Relaxed surfaces of GaC3Si3N (R3m)

Miller indices refer to the conventional cell with roughly a = 3.1 Å, c = 30.5 Å. A slab's termination, or an adsorbate's site, needn't be the most stable one. Unless it was free, the lattice is the bulk crystal's, which may come from another functional.

A (11-20) slab (21 C, 7 Ga, 7 N and 21 Si atoms), relaxed in r2SCAN:
56
Lattice="5.3662 0 0 1.7887 10.1499 0 0 0 23.2346" pbc="T T F"
N 5.416 9.307 6.908
C 5.415 1.969 6.954
C 1.838 4.459 7.013
C 3.618 6.955 7.005
Ga 5.227 0.095 7.07
Si 1.632 2.701 7.228
Si 3.424 5.2 7.243
Si 5.212 7.68 7.223
Ga 4.468 10.13 8.433
C 2.738 1.944 8.496
Si 4.511 2.555 8.46
C 4.52 4.446 8.516
Si 0.919 5.083 8.483
C 6.299 6.972 8.525
Si 2.7 7.596 8.468
N 2.697 9.351 8.47
N 5.374 9.353 10.048
C 5.383 1.973 10.063
Si 1.806 2.562 10.081
C 1.803 4.469 10.07
Si 3.589 5.084 10.085
C 3.583 6.994 10.068
Si 5.372 7.591 10.086
Ga 1.804 10.138 10.061
C 2.715 1.962 11.617
Si 4.502 2.557 11.617
C 4.498 4.464 11.617
Si 0.919 5.073 11.617
C 6.28 6.981 11.617
Si 2.701 7.588 11.617
N 2.695 9.353 11.617
Ga 4.492 10.13 11.617
Si 3.589 5.084 13.15
Si 5.372 7.591 13.149
C 5.383 1.973 13.172
Si 1.806 2.562 13.154
C 1.803 4.469 13.165
C 3.583 6.994 13.167
N 5.374 9.353 13.186
Ga 1.804 10.138 13.173
C 2.738 1.944 14.739
C 4.52 4.446 14.719
C 6.299 6.972 14.709
Si 4.511 2.555 14.774
Si 0.919 5.083 14.752
Si 2.7 7.596 14.766
N 2.697 9.351 14.764
Ga 4.468 10.13 14.802
Si 1.632 2.701 16.007
Si 3.424 5.2 15.991
Si 5.212 7.68 16.012
Ga 5.227 0.095 16.164
C 1.838 4.459 16.222
C 3.618 6.955 16.23
C 5.415 1.969 16.28
N 5.416 9.307 16.327

A (0001) slab (6 C, 2 Ga, 2 N and 6 Si atoms), relaxed in r2SCAN with the first 8 atoms held:
16
Lattice="3.0982 0 0 -1.5491 2.6831 0 0 0 32.2575" pbc="T T F"
C 1.549 0.894 11.985
Si 0 0 12.587
N 0 0 14.35
Ga 0 1.789 15.138
C 0 1.789 17.12
Si 1.549 0.894 17.714
C 1.549 0.894 19.618
Si 0 0 20.229
C 0 0 7.135
Si 0 1.789 7.495
C 0 1.789 9.488
Si 1.549 0.894 10.069
C 0 0 22.135
Si 0 1.789 22.736
N 0 1.789 24.503
Ga 1.549 0.894 25.34

A (1 0 -1 16) slab (21 C, 7 Ga, 7 N and 21 Si atoms), relaxed in r2SCAN with the first 24 atoms held:
56
Lattice="3.0982 0 0 0 17.5441 0 0 0 23.4433" pbc="T T F"
Ga 1.549 2.188 10.139
C 0 5.523 10.075
Si 1.549 6.597 10.107
C 0 9.887 10.107
Si 1.549 10.97 10.126
C 0 14.261 10.124
Si 1.549 15.338 10.15
N 0 1.003 10.264
C 1.549 7.712 11.627
Ga 0 4.377 11.692
Si 0 8.785 11.659
C 1.549 12.075 11.659
Si 0 13.158 11.678
C 1.549 16.449 11.676
Si 0 17.527 11.703
N 1.549 3.191 11.816
C 0 1.093 13.228
Ga 1.549 6.565 13.244
C 0 9.9 13.179
Si 1.549 10.974 13.212
C 0 14.264 13.211
Si 1.549 15.347 13.23
Si 1.549 2.171 13.255
N 0 5.38 13.369
C 0 1.154 6.989
C 0 5.579 7.029
C 0 9.951 7.052
N 0 14.159 7.082
Ga 1.549 15.133 7.215
Si 1.549 1.996 7.263
Si 1.549 6.413 7.259
Si 1.549 10.774 7.276
C 1.549 3.368 8.496
Si 0 4.432 8.49
C 1.549 7.746 8.536
Si 0 8.801 8.519
C 1.549 12.129 8.541
Ga 0 17.526 8.547
Si 0 13.165 8.557
N 1.549 16.359 8.692
C 1.549 12.109 14.727
C 1.549 3.312 14.801
Si 0 13.133 14.796
C 1.549 16.479 14.792
Si 0 17.537 14.836
Si 0 4.376 14.857
Ga 0 8.839 14.909
N 1.549 7.634 14.96
Si 1.549 1.97 16.08
Si 1.549 6.346 16.093
Si 1.549 15.113 16.056
C 0 1.135 16.296
C 0 5.507 16.308
Ga 1.549 10.819 16.259
C 0 14.287 16.269
N 0 9.85 16.542

A (01-15) slab (30 C, 10 Ga, 10 N and 30 Si atoms), relaxed in r2SCAN with the first 28 atoms held:
80
Lattice="6.1964 0 0 1.5491 11.0914 0 0 0 26.0473" pbc="T T F"
Si 1.549 7.679 11.113
Si 4.647 7.679 11.113
C 3.098 1.354 11.258
C 6.196 1.354 11.258
Ga 1.549 4.6 11.711
Ga 4.647 4.6 11.711
C 1.549 9.421 11.881
C 4.647 9.421 11.881
Si 1.549 1.544 12.32
Si 4.647 1.544 12.32
C 1.549 6.414 12.51
C 4.647 6.414 12.51
Si 3.098 9.62 12.946
Si 6.196 9.62 12.946
N 1.549 3.158 13.031
N 4.647 3.158 13.031
Si 3.098 6.597 13.569
Si 6.196 6.597 13.569
C 1.549 0.272 13.714
C 4.647 0.272 13.714
Ga 3.098 3.518 14.167
Ga 6.196 3.518 14.167
C 3.098 8.34 14.336
C 6.196 8.34 14.336
Si 3.098 0.463 14.775
Si 6.196 0.463 14.775
C 3.098 5.332 14.966
C 6.196 5.332 14.966
Si 1.825 3.716 7.438
Si 4.366 3.715 7.442
C 1.549 10.732 7.402
C 4.647 10.73 7.409
C 1.548 9.41 7.704
C 4.648 9.413 7.709
Si 1.545 0.503 8.11
Si 4.651 0.499 8.111
N 1.557 5.239 8.103
N 4.64 5.237 8.103
C 1.549 2.302 8.711
C 4.648 2.299 8.711
Si 3.095 8.9 8.711
Si 6.199 8.886 8.712
Ga 3.098 5.724 9.094
Ga 6.197 5.66 9.073
C 3.098 10.528 9.635
C 6.196 10.522 9.634
Si 3.098 2.596 9.832
Si 6.196 2.599 9.813
C 3.098 7.517 9.989
C 6.196 7.49 9.978
N 3.099 4.216 10.544
N 6.196 4.211 10.542
Si 1.548 10.726 10.596
Si 4.648 10.724 10.593
Si 4.645 8.543 15.393
N 3.098 2.078 15.508
N 6.198 2.07 15.499
Si 1.552 8.564 15.455
Si 1.547 5.545 16.008
Si 4.648 5.475 15.95
C 4.649 10.322 16.129
C 1.551 10.281 16.317
Ga 1.533 2.423 16.639
Ga 4.665 2.394 16.64
C 4.639 7.145 16.675
C 1.552 7.287 16.876
Si 3.194 10.514 17.332
Si 6.104 10.503 17.332
C 4.66 4.242 17.367
C 1.534 4.277 17.388
Si 3.194 7.318 17.863
Si 6.099 7.293 17.866
N 1.577 1.042 18.077
N 4.625 1.027 18.084
Si 3.111 4.62 18.335
Si 6.18 4.702 18.412
C 3.954 9.046 18.395
C 5.339 9.032 18.383
Ga 3.102 1.953 19.002
Ga 6.199 1.743 19.276

A (01-15) slab (30 C, 10 Ga, 10 N and 30 Si atoms), relaxed in r2SCAN with the first 28 atoms held:
80
Lattice="6.1964 0 0 1.5491 11.0914 0 0 0 26.0473" pbc="T T F"
Si 1.549 7.679 11.113
Si 4.647 7.679 11.113
C 3.098 1.354 11.258
C 6.196 1.354 11.258
Ga 1.549 4.6 11.711
Ga 4.647 4.6 11.711
C 1.549 9.421 11.881
C 4.647 9.421 11.881
Si 1.549 1.544 12.32
Si 4.647 1.544 12.32
C 1.549 6.414 12.51
C 4.647 6.414 12.51
Si 3.098 9.62 12.946
Si 6.196 9.62 12.946
N 1.549 3.158 13.031
N 4.647 3.158 13.031
Si 3.098 6.597 13.569
Si 6.196 6.597 13.569
C 1.549 0.272 13.714
C 4.647 0.272 13.714
Ga 3.098 3.518 14.167
Ga 6.196 3.518 14.167
C 3.098 8.34 14.336
C 6.196 8.34 14.336
Si 3.098 0.463 14.775
Si 6.196 0.463 14.775
C 3.098 5.332 14.966
C 6.196 5.332 14.966
C 1.549 10.739 7.422
C 4.648 10.739 7.427
Si 1.879 3.716 7.508
Si 4.316 3.713 7.508
C 1.548 9.4 7.736
C 4.648 9.402 7.739
Si 1.547 0.476 8.088
Si 4.65 0.471 8.09
N 1.551 5.247 8.097
N 4.644 5.245 8.097
C 1.542 2.29 8.708
C 4.654 2.286 8.709
Si 3.097 8.903 8.693
Si 6.198 8.886 8.695
Ga 3.098 5.745 9.103
Ga 6.195 5.669 9.086
C 3.098 10.529 9.638
C 6.197 10.521 9.637
Si 3.099 2.589 9.837
Si 6.196 2.594 9.814
C 3.098 7.523 9.994
C 6.196 7.491 9.983
N 3.099 4.217 10.536
N 6.196 4.21 10.536
Si 1.548 10.722 10.592
Si 4.648 10.72 10.589
Si 4.645 8.543 15.392
N 3.097 2.079 15.508
N 6.199 2.07 15.499
Si 1.552 8.563 15.454
Si 4.648 5.475 15.95
Si 1.548 5.546 16.009
C 4.648 10.322 16.128
C 1.55 10.282 16.316
Ga 1.532 2.423 16.641
Ga 4.665 2.394 16.64
C 4.64 7.146 16.675
C 1.553 7.287 16.877
Si 3.193 10.515 17.332
Si 6.103 10.504 17.331
C 4.661 4.242 17.366
C 1.535 4.278 17.39
Si 3.195 7.318 17.864
Si 6.099 7.292 17.867
N 1.575 1.042 18.078
N 4.623 1.026 18.082
Si 3.112 4.62 18.336
Si 6.179 4.703 18.411
C 3.955 9.046 18.395
C 5.339 9.033 18.385
Ga 3.102 1.953 19.002
Ga 6.195 1.74 19.279
